Relaxed surfaces of MnB31N32 (P-43m)

Miller indices refer to the conventional cell with roughly a = 7.3 Å. A slab's termination, or an adsorbate's site, needn't be the most stable one. Unless it was free, the lattice is the bulk crystal's, which may come from another functional.

A (110) slab (62 B, 2 Mn and 64 N atoms, net moment 8 μB), relaxed in r2SCAN with the first 64 atoms held:
128
Lattice="7.2852 0 0 -0.0435 10.2874 0 0 0 23.3467" pbc="T T F"
N 1.005 10.264 9.539
B 1.846 1.285 9.714
N 4.514 2.59 9.741
N 4.508 7.706 9.749
B 1.816 8.99 9.714
B 5.398 8.98 9.74
N 4.547 0.001 9.756
B 5.419 1.326 9.751
N 0.894 2.565 9.756
B 1.808 3.852 9.768
B 5.44 3.865 9.757
N 0.89 5.141 9.796
N 4.532 5.146 9.759
B 1.799 6.428 9.767
B 5.436 6.426 9.756
N 0.88 7.711 9.754
Mn 0.018 0.026 11.048
N 2.722 1.277 11.048
N 6.197 1.481 11.048
B 3.62 2.576 11.048
B 7.242 2.614 11.048
N 2.714 3.855 11.048
N 6.352 3.889 11.048
B -0.019 5.146 11.048
B 3.621 5.144 11.048
N 2.708 6.431 11.048
N 6.347 6.412 11.048
B 3.606 7.714 11.048
B 7.25 7.676 11.048
N 6.229 8.848 11.048
N 2.697 9.001 11.048
B 3.596 10.283 11.048
N 4.547 0.001 12.339
B 5.419 1.326 12.344
N 0.894 2.565 12.339
B 1.808 3.852 12.327
B 5.44 3.865 12.338
N 0.89 5.141 12.299
N 4.532 5.146 12.336
B 1.799 6.428 12.328
B 5.436 6.426 12.34
N 0.88 7.711 12.341
N 4.508 7.706 12.346
B 1.846 1.285 12.381
N 4.514 2.59 12.354
B 1.816 8.99 12.381
B 5.398 8.98 12.355
N 1.005 10.264 12.556
N 2.749 1.297 13.648
N 6.369 1.288 13.629
B 3.633 2.575 13.626
B 7.271 2.567 13.627
N 2.741 3.838 13.606
N 6.358 3.855 13.622
B 0.002 5.14 13.576
B 3.627 5.141 13.618
N 2.727 6.441 13.607
N 6.347 6.432 13.625
B 3.612 7.719 13.628
B 7.249 7.711 13.627
N 2.719 8.982 13.648
N 6.336 8.999 13.633
B 3.605 10.285 13.636
B -0.02 10.283 13.678
N 0.968 10.283 7.103
N 0.968 2.574 7.207
N 4.626 2.576 7.207
N 0.945 5.141 7.229
N 4.605 5.139 7.22
N 0.947 7.707 7.207
N 4.609 7.702 7.203
N 4.598 10.284 7.202
B 1.651 1.287 7.367
B 5.291 1.289 7.412
B 1.616 3.86 7.424
B 5.277 3.859 7.423
B 1.607 6.424 7.424
B 5.268 6.421 7.421
B 1.623 8.996 7.368
B 5.258 8.995 7.407
B -0.008 10.283 8.349
N 2.773 1.299 8.401
N 6.409 1.286 8.429
B -0.011 2.57 8.418
B 3.628 2.586 8.402
N 2.734 3.863 8.439
B 3.615 5.143 8.42
B 7.262 5.141 8.441
N 2.728 6.422 8.439
B -0.029 7.711 8.417
B 3.613 7.701 8.395
N 2.75 8.978 8.396
N 6.376 8.998 8.427
B 3.608 10.284 8.394
N 6.385 3.857 8.453
N 6.376 6.426 8.453
N 0.958 5.138 14.828
N 0.923 2.557 14.931
N 4.561 2.572 14.936
B 1.806 3.852 14.911
B 1.793 6.429 14.911
N 0.898 7.724 14.932
N 4.536 7.712 14.936
N 4.526 10.286 14.938
B 1.821 1.285 14.978
B 5.447 1.28 14.962
B 5.476 3.852 14.972
N 4.576 5.142 14.957
B 5.463 6.434 14.976
B 1.788 8.996 14.978
B 5.412 9.005 14.966
N 0.91 10.285 15.004
B 3.444 5.141 15.941
B 7.109 -0.001 15.98
B 7.078 2.496 15.966
B 3.453 2.571 15.959
B 3.429 7.712 15.96
B 7.05 7.788 15.969
B 3.423 10.285 15.973
N 6.421 1.239 16.171
N 2.806 1.288 16.191
N 6.365 3.692 16.2
N 2.767 3.864 16.161
N 2.753 6.415 16.162
N 6.345 6.592 16.206
N 2.772 8.992 16.192
N 6.386 9.044 16.172
Mn 0.169 5.144 16.576

A (110) slab (62 B, 2 Mn and 64 N atoms, net moment 8 μB), relaxed in r2SCAN with the first 48 atoms held:
128
Lattice="7.2852 0 0 -0.0435 10.2874 0 0 0 24.6539" pbc="T T F"
N 2.749 1.297 11.006
N 6.369 1.288 11.025
B 3.633 2.575 11.028
B 7.271 2.567 11.027
N 2.741 3.838 11.048
N 6.358 3.855 11.032
B 3.627 5.141 11.036
N 2.727 6.441 11.047
N 6.347 6.432 11.029
B 3.612 7.719 11.026
B 7.249 7.711 11.027
N 2.719 8.982 11.006
N 6.336 8.999 11.021
B -0.02 10.283 10.976
B 3.605 10.285 11.018
B 0.002 5.14 11.078
N 1.005 10.264 12.098
N 4.547 0.001 12.315
B 1.846 1.285 12.273
B 5.419 1.326 12.31
N 0.894 2.565 12.315
N 4.514 2.59 12.3
B 1.808 3.852 12.327
B 5.44 3.865 12.316
N 4.532 5.146 12.318
B 1.799 6.428 12.326
B 5.436 6.426 12.314
N 0.88 7.711 12.313
N 4.508 7.706 12.308
B 1.816 8.99 12.273
B 5.398 8.98 12.299
N 0.89 5.141 12.355
Mn 0.018 0.026 13.606
N 2.722 1.277 13.606
N 6.197 1.481 13.606
B 3.62 2.576 13.606
B 7.242 2.614 13.606
N 2.714 3.855 13.606
N 6.352 3.889 13.606
B -0.019 5.146 13.606
B 3.621 5.144 13.606
N 2.708 6.431 13.606
N 6.347 6.412 13.606
B 3.606 7.714 13.606
B 7.25 7.676 13.606
N 6.229 8.848 13.606
N 2.697 9.001 13.606
B 3.596 10.283 13.606
N 4.56 2.574 7.224
N 4.535 7.71 7.221
N 4.505 10.286 7.202
B 5.338 3.831 7.316
N 4.66 5.142 7.257
B 5.326 6.458 7.312
B 5.224 1.28 7.387
B 5.189 9.007 7.387
N 6.742 3.722 7.776
Mn 0.79 5.147 7.816
N 6.731 6.571 7.765
B 3.267 2.571 7.979
B 3.242 7.711 7.976
B 3.209 10.285 7.954
N 6.543 1.26 8.125
N 6.503 9.028 8.132
B 3.478 5.14 8.206
N 2.633 1.292 8.325
N 2.599 8.987 8.324
N 2.613 3.894 8.364
N 2.601 6.385 8.363
B 7.149 0.002 8.533
B 7.197 2.55 8.452
B 7.173 7.738 8.45
B 1.813 1.295 9.604
B 1.78 8.985 9.603
N 0.839 10.286 9.632
N 0.865 2.574 9.674
B 1.805 3.875 9.726
B 1.794 6.406 9.728
N 0.841 7.708 9.674
N 4.612 2.581 9.844
N 4.567 5.141 9.796
N 4.589 7.702 9.843
N 0.949 5.139 9.861
N 4.572 10.285 9.855
B 5.304 1.283 9.973
B 5.286 3.85 10.009
B 5.272 6.437 10.009
B 5.274 9.003 9.966
B 1.652 1.303 14.625
B 1.624 3.863 14.625
B 1.622 6.425 14.629
B 1.628 8.989 14.625
N 0.949 2.583 14.772
N 0.955 5.144 14.784
N 0.941 7.705 14.776
N 1.199 0.001 14.996
N 4.502 0.004 14.979
B 5.41 1.325 15.03
N 4.473 2.592 14.989
B 5.437 3.869 15.028
N 4.49 5.149 14.968
B 5.432 6.428 15.025
N 4.465 7.709 14.985
B 5.392 8.98 15.036
B 3.516 5.151 16.139
B 3.554 0.008 16.182
B 3.53 2.583 16.176
B 3.514 7.722 16.172
N 6.296 1.287 16.282
N 6.278 3.86 16.292
N 6.269 6.433 16.293
N 6.265 9.006 16.289
N 2.952 3.874 16.603
N 2.942 6.43 16.596
B 6.904 0.005 16.694
N 3.022 1.303 16.684
B 6.917 2.576 16.651
B 6.895 5.147 16.662
B 6.895 7.718 16.656
N 2.989 8.999 16.678
B 1.634 1.295 17.303
B 1.599 3.869 17.275
B 1.589 6.432 17.273
B 1.601 9.005 17.302
N 0.941 0.005 17.449
N 0.93 2.576 17.419
N 0.909 5.149 17.426
N 0.91 7.721 17.42
